Relaxed surfaces of PrSmS3 (R-3)

Miller indices refer to the conventional cell with roughly a = 7.0 Å, c = 18.9 Å. A slab's termination, or an adsorbate's site, needn't be the most stable one. Unless it was free, the lattice is the bulk crystal's, which may come from another functional.

A (01-12) slab (6 Pr, 18 S and 6 Sm atoms), relaxed in r2SCAN+rVV10:
30
Lattice="7.1419 0 0 0 7.5052 0 0 0 29.014" pbc="T T F"
S 2.476 1.139 7.847
S 0.987 4.891 7.797
Pr 3.387 6.049 8.353
Sm 0.198 2.373 8.474
S 5.688 0.23 9.152
S 5.035 3.908 9.284
Sm 3.629 1.778 10.301
Pr 7.085 5.634 10.362
S 1.152 2.922 10.911
S 2.559 6.629 10.918
S 4.59 1.53 12.915
S 6.035 5.279 12.987
Pr 7.126 2.62 13.445
Sm 3.582 6.435 13.479
S 1.459 0.491 14.534
S 2.112 4.326 14.48
Sm 7.131 5.886 15.535
Pr 3.587 2.196 15.569
S 4.678 7.042 16.027
S 6.123 3.286 16.099
S 2.419 1.895 18.103
S 1.012 5.692 18.096
Sm 7.084 3.038 18.713
Pr 3.628 6.688 18.652
S 5.678 0.908 19.729
S 5.025 4.586 19.862
Sm 3.373 2.443 20.54
Pr 0.184 6.272 20.661
S 1.095 3.677 21.167
S 2.584 7.43 21.216

A (0001) slab (4 Pr, 12 S and 4 Sm atoms), relaxed in r2SCAN+rVV10 with the first 8 atoms held:
20
Lattice="7.1419 0 0 -3.571 6.1851 0 0 0 27.4251" pbc="T T F"
S -1.005 2.262 12.152
S 2.114 4.183 12.152
S -1.109 5.925 12.152
Sm 0 0 13.374
Sm 0 4.123 14.051
S 1.005 1.861 15.273
S -2.462 4.384 15.273
S 1.456 6.125 15.273
S 4.715 0.183 8.973
S 1.372 2.01 8.973
S 4.626 3.992 8.973
Sm 0 0 9.917
Pr 0 4.123 10.047
Pr 3.571 2.062 10.68
Pr 3.571 2.062 16.745
Pr 0 0 17.378
Sm 0 4.123 17.508
S 2.516 0.131 18.453
S 5.77 2.113 18.453
S 2.427 3.941 18.453

A (11-20) slab (6 Pr, 18 S and 6 Sm atoms), relaxed in r2SCAN+rVV10 with the first 10 atoms held:
30
Lattice="7.5052 0 0 0.709 10.336 0 0 0 25.6148" pbc="T T F"
S 4.323 7.706 11.351
S 1.173 1.083 11.698
S 6.666 4.143 11.802
Pr 6.008 1.483 12.807
Sm 1.77 3.631 12.807
Sm 6.444 6.705 12.807
Pr 2.206 8.853 12.807
S 1.548 6.193 13.813
S 7.042 9.253 13.917
S 3.891 2.63 14.264
S 5.062 6.241 8.073
S 1.092 3.848 8.232
S 3.128 9.452 8.459
Pr 6.009 3.884 9.2
Sm 5.57 8.708 9.248
Pr 2.533 6.285 9.273
Sm 2.438 1.67 9.385
S 5.192 1.152 9.872
S 3.415 4.053 10.695
S 7.982 7.788 10.668
S 0.232 2.548 14.947
S 4.799 6.283 14.92
S 3.022 9.183 15.743
Sm 5.776 8.666 16.23
Pr 5.681 4.051 16.342
Sm 2.644 1.628 16.367
Pr 2.205 6.452 16.415
S 5.087 0.884 17.156
S 7.123 6.488 17.383
S 3.152 4.095 17.542
